Relaxed structures: Fm-3m Al(110) on Pm-3m KZnF3(110)

2 cells of Al(110) on 1 of KZnF3(110), with [001] along [001]; the film is strained by +1.4% and +1.4% in the plane and −0.8% along its normal. The learned potential PET-MAD placed the film on the substrate, for up to three pairs of terminations. DFT then relaxed up to 6 Å on each side of the interface, with the rest of the substrate held and the rest of the film rigid, and the same atoms of each slab alone.

The interface (18 Al, 21 F, 7 K and 7 Zn atoms), relaxed in r2SCAN+rVV10:
53
Lattice="4.0344 0 0 0 5.7055 0 0 0 46.08" pbc="T T F"
F 2.018 4.292 7.017
K 4.034 5.515 8.094
F 4.032 2.564 8.176
Zn 2.015 2.871 8.234
F 2.017 1.279 9.428
F 2.014 4.135 9.776
F 0 0.022 11.023
K 0 2.811 11.05
Zn 2.017 5.703 11.019
F 2.017 1.426 12.454
F 2.017 4.279 12.454
K 0 0 13.881
F 0 2.853 13.881
Zn 2.017 2.853 13.881
F 2.017 1.426 15.307
F 2.017 4.279 15.307
F 0 0 16.734
Zn 2.017 0 16.734
K 0 2.853 16.734
F 2.017 1.426 18.16
F 2.017 4.279 18.16
K 0 0 19.586
F 0 2.853 19.586
Zn 2.017 2.853 19.586
F 2.017 1.426 21.013
F 2.017 4.279 21.013
F 0 0.034 22.385
Zn 2.017 0.008 22.433
K 0 2.877 22.439
F 2.018 4.255 23.817
F 2.018 1.438 23.908
K 0.001 0.102 25.013
F 0 2.974 25.174
Zn 2.018 2.902 25.422
F 2.018 5.002 26.357
Al 2.018 2.167 28.001
Al 2.018 5.032 28.094
Al 0.001 0.757 29.306
Al 0.001 3.618 29.335
Al 2.018 2.194 30.803
Al 2.018 5.054 30.871
Al 0.001 0.801 32.219
Al 0.001 3.61 32.214
Al 2.018 2.213 33.704
Al 2.018 5.066 33.704
Al 4.033 0.784 35.127
Al 4.033 3.637 35.127
Al 2.017 2.21 36.478
Al 2.017 5.063 36.478
Al 0 0.775 37.947
Al 0 3.628 37.947
Al 2.017 2.2 39.228
Al 2.017 5.052 39.228

The slab of Pm-3m KZnF3(110) alone (21 F, 7 K and 7 Zn atoms), relaxed in r2SCAN+rVV10:
35
Lattice="4.0344 0 0 0 5.7055 0 0 0 33.6" pbc="T T F"
F 2.018 4.292 7.083
F 4.032 2.564 8.241
K 4.034 5.515 8.16
Zn 2.015 2.871 8.299
F 2.017 1.279 9.493
F 2.014 4.135 9.842
F 0 0.022 11.089
K 0 2.811 11.115
Zn 2.017 5.703 11.085
F 2.017 1.426 12.52
F 2.017 4.279 12.52
K 0 0 13.946
F 0 2.853 13.946
Zn 2.017 2.853 13.946
F 2.017 1.426 15.373
F 2.017 4.279 15.373
F 0 0 16.799
Zn 2.017 0 16.799
K 0 2.853 16.799
F 2.017 1.426 18.225
F 2.017 4.279 18.225
K 0 0 19.652
F 0 2.853 19.652
Zn 2.017 2.853 19.652
F 2.017 1.426 21.078
F 2.017 4.279 21.078
F 0.001 0.023 22.514
K 0.002 2.811 22.486
Zn 2.018 5.703 22.511
F 2.019 4.139 23.759
F 2.019 1.285 24.101
Zn 2.022 2.874 25.302
F 0.005 2.565 25.356
K 0.004 5.519 25.437
F 2.02 4.294 26.517

The strained slab of Fm-3m Al(110) alone (18 Al atoms), relaxed in r2SCAN+rVV10:
18
Lattice="4.0344 0 0 0 5.7055 0 0 0 25.6" pbc="T T F"
Al 2.024 2.254 7.142
Al 2.024 5.107 7.142
Al 0.007 0.828 8.422
Al 0.007 3.681 8.422
Al 2.024 2.256 9.912
Al 2.024 5.109 9.912
Al 0.007 0.831 11.305
Al 0.007 3.684 11.305
Al 2.024 2.261 12.794
Al 2.024 5.113 12.794
Al 0.004 0.831 14.218
Al 0.004 3.684 14.218
Al 2.023 2.257 15.569
Al 2.023 5.11 15.569
Al 0.005 0.822 17.038
Al 0.005 3.675 17.038
Al 2.022 2.247 18.318
Al 2.022 5.099 18.318
